Relaxed point defects in OC35Al2Si34 (Amm2)

Each is one defect in a periodic cell, named by the atoms that it adds and removes. Nearby atoms may have rearranged, and its site needn't be the most stable one. Unless it was free, the lattice is the bulk crystal's, which may come from another functional.

C in place of one O atom (Al12C211O5Si204, charge -2), relaxed in r2SCAN:
432
Lattice="0 12.3294 0 0 3.0824 13.1032 27.776 3.0824 4.3677" pbc="T T T"
Si 6.193 1.543 1.099
Al 0 1.587 1.073
Si 3.118 1.553 1.107
Al -0.001 4.577 1.069
Si 3.119 4.61 1.104
Si 6.194 4.622 1.097
Si 3.116 7.718 1.096
Si 6.193 7.707 1.096
Al 0 7.756 1.06
Al -0.001 10.739 1.064
Si 3.115 10.776 1.099
Si 6.192 10.786 1.098
C 1.612 1.533 2.204
C 4.668 1.541 2.191
C 7.738 1.541 2.19
C 10.812 1.541 2.189
C 13.888 1.542 2.188
C 1.612 4.63 2.2
C 4.669 4.624 2.188
C 7.738 4.623 2.19
C 10.812 4.623 2.189
C 13.889 4.624 2.188
C 1.612 7.698 2.196
C 4.667 7.703 2.185
C 7.737 7.705 2.19
C 10.812 7.705 2.189
C 13.888 7.706 2.188
C 1.61 10.798 2.2
C 4.665 10.79 2.188
C 7.737 10.788 2.19
C 10.812 10.788 2.189
C 13.887 10.788 2.189
Si 1.636 3.082 3.193
Si 1.636 9.248 3.188
Si 4.649 3.084 3.276
Si 7.726 3.082 3.281
Si 10.807 3.083 3.281
Si 13.888 3.083 3.28
Si 16.97 3.083 3.281
Si 20.052 3.082 3.28
Si 1.563 6.166 3.268
Si 4.65 6.165 3.28
Si 7.729 6.164 3.282
Si 10.808 6.165 3.281
Si 13.888 6.165 3.28
Si 16.968 6.165 3.28
Si 20.048 6.165 3.28
Si 4.647 9.245 3.272
Si 7.725 9.246 3.281
Si 10.806 9.247 3.281
Si 13.888 9.247 3.28
Si 16.969 9.247 3.28
Si 20.051 9.248 3.279
Si 1.562 12.329 3.282
Si 4.648 12.329 3.285
Si 7.73 12.329 3.283
Si 10.808 12.33 3.281
Si 13.888 12.33 3.28
Si 16.968 12.33 3.281
Si 20.047 12.329 3.281
O 0 3.091 4.217
C 0 6.165 4.222
O 0 9.239 4.214
C 0 12.329 4.234
C 3.088 3.086 4.374
C 6.19 3.082 4.377
C 9.271 3.082 4.374
C 12.349 3.082 4.372
C 15.427 3.083 4.372
C 18.506 3.082 4.374
C 21.589 3.083 4.376
C 24.694 3.089 4.393
C 3.121 6.165 4.369
C 6.198 6.165 4.374
C 9.273 6.165 4.374
C 12.35 6.165 4.372
C 15.426 6.165 4.372
C 18.503 6.165 4.373
C 21.578 6.164 4.373
C 24.656 6.164 4.381
C 3.087 9.243 4.372
C 6.187 9.246 4.375
C 9.27 9.247 4.374
C 12.349 9.247 4.372
C 15.427 9.247 4.372
C 18.506 9.247 4.373
C 21.588 9.246 4.374
C 24.694 9.241 4.392
C 3.124 12.329 4.373
C 6.2 12.329 4.374
C 9.275 12.329 4.374
C 12.35 12.329 4.372
C 15.426 12.33 4.373
C 18.502 12.329 4.374
C 21.578 12.329 4.373
C 24.657 12.33 4.376
Al 0 4.67 5.437
Al 0 7.66 5.436
Al 0 1.483 5.471
Si 3.111 1.532 5.471
Si 3.113 4.635 5.463
Si 6.19 4.625 5.468
Si 9.267 4.624 5.466
Si 12.347 4.624 5.464
Si 15.427 4.624 5.464
Si 18.507 4.624 5.465
Si 21.583 4.625 5.467
Si 24.658 4.636 5.474
Si 3.113 7.695 5.462
Si 6.189 7.705 5.467
Si 9.267 7.705 5.466
Si 12.347 7.706 5.464
Si 15.427 7.706 5.464
Si 18.507 7.706 5.465
Si 21.582 7.705 5.465
Si 24.657 7.693 5.471
Al 0.001 10.845 5.47
Si 3.111 10.796 5.47
Si 6.191 10.79 5.469
Si 9.269 10.788 5.466
Si 12.348 10.788 5.464
Si 15.428 10.788 5.464
Si 18.507 10.788 5.465
Si 21.583 10.79 5.463
Si 24.66 10.801 5.464
Si 6.192 13.867 5.469
Si 9.269 13.87 5.466
Si 12.349 13.871 5.464
Si 15.428 13.871 5.464
Si 18.507 13.87 5.465
Si 21.584 13.868 5.465
Si 24.661 13.859 5.467
C 1.636 10.768 6.548
C 1.636 13.89 6.548
C 1.615 4.62 6.56
C 4.661 4.622 6.555
C 7.735 4.623 6.559
C 10.811 4.623 6.557
C 13.887 4.623 6.556
C 16.963 4.624 6.557
C 20.038 4.624 6.558
C 23.108 4.624 6.558
C 26.164 4.615 6.572
C 1.614 7.71 6.56
C 4.661 7.707 6.555
C 7.735 7.706 6.559
C 10.811 7.706 6.557
C 13.887 7.706 6.556
C 16.963 7.706 6.556
C 20.038 7.706 6.558
C 23.107 7.707 6.556
C 26.163 7.713 6.568
C 4.669 10.787 6.554
C 7.739 10.787 6.558
C 10.813 10.788 6.557
C 13.888 10.788 6.556
C 16.964 10.788 6.557
C 20.039 10.788 6.557
C 23.109 10.785 6.552
C 26.164 10.78 6.564
C 4.669 13.871 6.554
C 7.74 13.87 6.558
C 10.813 13.87 6.557
C 13.889 13.87 6.556
C 16.964 13.871 6.557
C 20.039 13.871 6.558
C 23.111 13.872 6.555
C 26.165 13.88 6.568
Si 1.551 3.074 7.629
Si 4.641 3.078 7.649
Si 10.807 3.082 7.649
Si 13.887 3.082 7.648
Si 16.967 3.083 7.649
Si 1.63 6.165 7.551
Si 4.638 6.165 7.643
Si 7.721 6.165 7.649
Si 10.805 6.164 7.648
Si 13.887 6.165 7.648
Si 16.969 6.165 7.648
Si 20.05 6.165 7.649
Si 23.126 6.167 7.644
Si 26.139 6.164 7.561
Si 10.808 9.247 7.649
Si 13.888 9.247 7.648
Si 16.968 9.247 7.649
Si 20.047 9.247 7.649
Si 23.126 9.248 7.647
Si 26.213 9.248 7.636
Si 1.551 9.256 7.629
Si 4.64 9.252 7.65
Si 1.538 12.329 7.616
Si 10.808 12.329 7.649
Si 13.889 12.329 7.648
Si 16.97 12.329 7.649
Si 20.051 12.329 7.648
Si 23.129 12.328 7.64
Si 26.14 12.33 7.556
Si 7.727 3.081 7.65
Si 7.727 9.248 7.651
Si 4.635 12.329 7.652
Si 7.727 12.329 7.65
Si 20.046 15.412 7.65
Si 23.128 15.412 7.653
Si 26.214 15.411 7.65
C 0 3.123 8.592
O 0 6.165 8.595
C 0 9.206 8.592
C 0 12.33 8.598
C 3.115 3.083 8.742
C 6.195 3.082 8.741
C 9.273 3.082 8.741
C 12.349 3.082 8.74
C 6.181 6.165 8.744
C 9.268 6.164 8.742
C 12.348 6.164 8.74
C 15.426 6.165 8.74
C 18.504 6.165 8.742
C 21.586 6.165 8.745
C 24.687 6.169 8.742
C 3.115 9.246 8.743
C 6.195 9.247 8.742
C 9.274 9.247 8.742
C 12.35 9.247 8.74
C 15.426 9.247 8.74
C 18.502 9.248 8.742
C 21.578 9.247 8.742
C 24.655 9.247 8.737
C 3.103 12.329 8.745
C 6.194 12.329 8.741
C 9.274 12.329 8.742
C 12.351 12.329 8.741
C 15.427 12.329 8.741
C 18.506 12.33 8.742
C 21.589 12.329 8.743
C 24.689 12.326 8.74
C 15.425 15.412 8.74
C 18.5 15.412 8.742
C 21.576 15.412 8.742
C 24.652 15.412 8.741
C 3.072 6.165 8.752
Al 0 4.571 9.809
Si 3.108 4.607 9.832
Si 6.187 4.62 9.834
Si 9.267 4.622 9.833
Si 12.347 4.623 9.832
Si 15.427 4.624 9.832
Si 18.506 4.624 9.834
Si 21.584 4.621 9.837
Si 24.664 4.615 9.839
Si 3.108 7.722 9.833
Si 6.188 7.709 9.834
Si 9.268 7.706 9.833
Si 12.347 7.706 9.832
Si 15.428 7.706 9.832
Si 18.508 7.707 9.834
Si 21.585 7.707 9.835
Si 24.663 7.717 9.831
Al 0 7.758 9.809
Al 0 10.783 9.761
Si 3.105 10.787 9.83
Si 6.189 10.789 9.834
Si 9.269 10.788 9.833
Si 12.348 10.788 9.832
Si 15.428 10.788 9.832
Si 18.508 10.789 9.834
Si 21.586 10.788 9.835
Si 24.663 10.778 9.83
Al 0 13.876 9.761
Si 3.105 13.872 9.83
Si 6.189 13.869 9.834
Si 9.269 13.87 9.833
Si 12.347 13.87 9.832
Si 15.427 13.871 9.832
Si 18.506 13.872 9.834
Si 21.585 13.873 9.837
Si 24.665 13.879 9.838
C 1.613 4.635 10.944
C 4.66 4.625 10.925
C 7.734 4.623 10.925
C 10.811 4.623 10.924
C 13.886 4.623 10.924
C 16.962 4.624 10.924
C 20.036 4.624 10.926
C 23.106 4.624 10.922
C 26.14 4.643 10.916
C 1.613 7.694 10.944
C 4.66 7.704 10.924
C 7.735 7.705 10.924
C 10.811 7.705 10.924
C 13.888 7.706 10.924
C 16.964 7.706 10.925
C 20.04 7.706 10.926
C 23.114 7.705 10.923
C 26.161 7.702 10.928
C 4.665 10.788 10.925
C 7.738 10.788 10.925
C 10.813 10.788 10.925
C 13.888 10.788 10.924
C 16.964 10.789 10.925
C 20.041 10.789 10.926
C 23.115 10.79 10.923
C 26.162 10.792 10.928
C 4.665 13.871 10.925
C 7.737 13.87 10.925
C 10.812 13.87 10.925
C 13.887 13.87 10.924
C 16.962 13.871 10.925
C 20.037 13.87 10.926
C 23.107 13.87 10.921
C 26.14 13.851 10.915
C 1.62 10.78 10.951
C 1.62 13.879 10.951
Si 1.644 3.079 11.923
Si 26.146 9.247 11.919
Si 1.644 9.25 11.922
Si 1.564 6.165 12.011
Si 4.646 6.164 12.018
Si 7.728 6.164 12.016
Si 10.808 6.164 12.016
Si 13.888 6.165 12.015
Si 16.968 6.165 12.016
Si 20.049 6.164 12.018
Si 23.135 6.16 12.017
Si 26.224 6.156 11.997
Si 4.644 9.249 12.011
Si 7.725 9.247 12.015
Si 10.807 9.246 12.016
Si 13.889 9.247 12.015
Si 16.97 9.248 12.016
Si 20.054 9.247 12.017
Si 23.137 9.247 12.011
Si 1.56 12.33 11.991
Si 4.646 12.329 12.015
Si 7.729 12.329 12.017
Si 10.808 12.329 12.017
Si 13.888 12.33 12.016
Si 16.968 12.33 12.017
Si 20.049 12.331 12.018
Si 23.135 12.334 12.017
Si 26.224 12.338 11.997
Si 4.643 15.41 12.012
Si 7.724 15.411 12.016
Si 10.806 15.411 12.016
Si 13.887 15.412 12.016
Si 16.967 15.413 12.017
Si 20.049 15.412 12.018
Si 23.14 15.412 12.02
Si 26.238 15.412 11.984
O 0 3.088 12.976
C 0 6.164 12.967
O 0 9.242 12.974
C 0 12.331 12.958
C 3.12 6.164 13.117
C 6.197 6.164 13.109
C 9.273 6.164 13.108
C 12.35 6.165 13.108
C 15.426 6.165 13.108
C 18.502 6.165 13.109
C 21.58 6.164 13.109
C 24.661 6.165 13.11
C 3.082 9.24 13.127
C 6.188 9.245 13.11
C 9.271 9.246 13.109
C 12.35 9.247 13.108
C 15.428 9.247 13.108
C 18.507 9.247 13.109
C 21.594 9.247 13.111
C 24.704 9.247 13.12
C 3.118 12.33 13.112
C 6.198 12.329 13.109
C 9.274 12.329 13.109
C 12.35 12.329 13.108
C 15.426 12.33 13.108
C 18.502 12.33 13.109
C 21.581 12.33 13.109
C 24.661 12.328 13.11
C 3.082 15.418 13.129
C 6.187 15.412 13.112
C 9.269 15.411 13.109
C 12.348 15.412 13.108
C 15.425 15.412 13.108
C 18.501 15.412 13.109
C 21.581 15.411 13.109
C 24.673 15.411 13.112
Si 9.269 4.623 14.201
Si 12.348 4.624 14.2
Si 15.428 4.624 14.2
Si 9.269 7.705 14.2
Si 12.349 7.706 14.2
Si 15.429 7.706 14.199
Si 18.508 7.705 14.2
Si 21.588 7.702 14.201
Si 24.668 7.689 14.2
Si 9.269 10.788 14.2
Si 12.348 10.788 14.2
Si 15.428 10.789 14.2
Si 18.508 10.789 14.2
Si 21.588 10.792 14.201
Si 24.668 10.804 14.2
Si 9.269 13.87 14.201
Si 12.348 13.871 14.2
Si 15.427 13.871 14.2
Si 18.506 13.871 14.201
Si 21.586 13.872 14.201
Si 24.671 13.869 14.198
Si 18.507 16.953 14.201
Si 21.587 16.952 14.201
Si 24.671 16.954 14.197
C 16.965 7.706 15.292
C 20.041 7.706 15.292
C 23.116 7.707 15.292
C 26.163 7.717 15.311
C 16.964 10.788 15.292
C 20.041 10.788 15.292
C 23.116 10.786 15.292
C 26.163 10.776 15.311
C 16.963 13.871 15.293
C 20.038 13.871 15.293
C 23.111 13.87 15.293
C 26.156 13.862 15.319
C 16.963 16.953 15.293
C 20.038 16.953 15.293
C 23.111 16.953 15.293
C 26.156 16.961 15.319
Si 26.132 6.162 16.291
Si 26.132 12.333 16.289
Si 23.132 6.163 16.379
Si 23.13 9.247 16.385
Si 26.212 9.247 16.378
Si 23.132 12.331 16.378
Si 23.13 15.412 16.383
Si 26.216 15.412 16.358
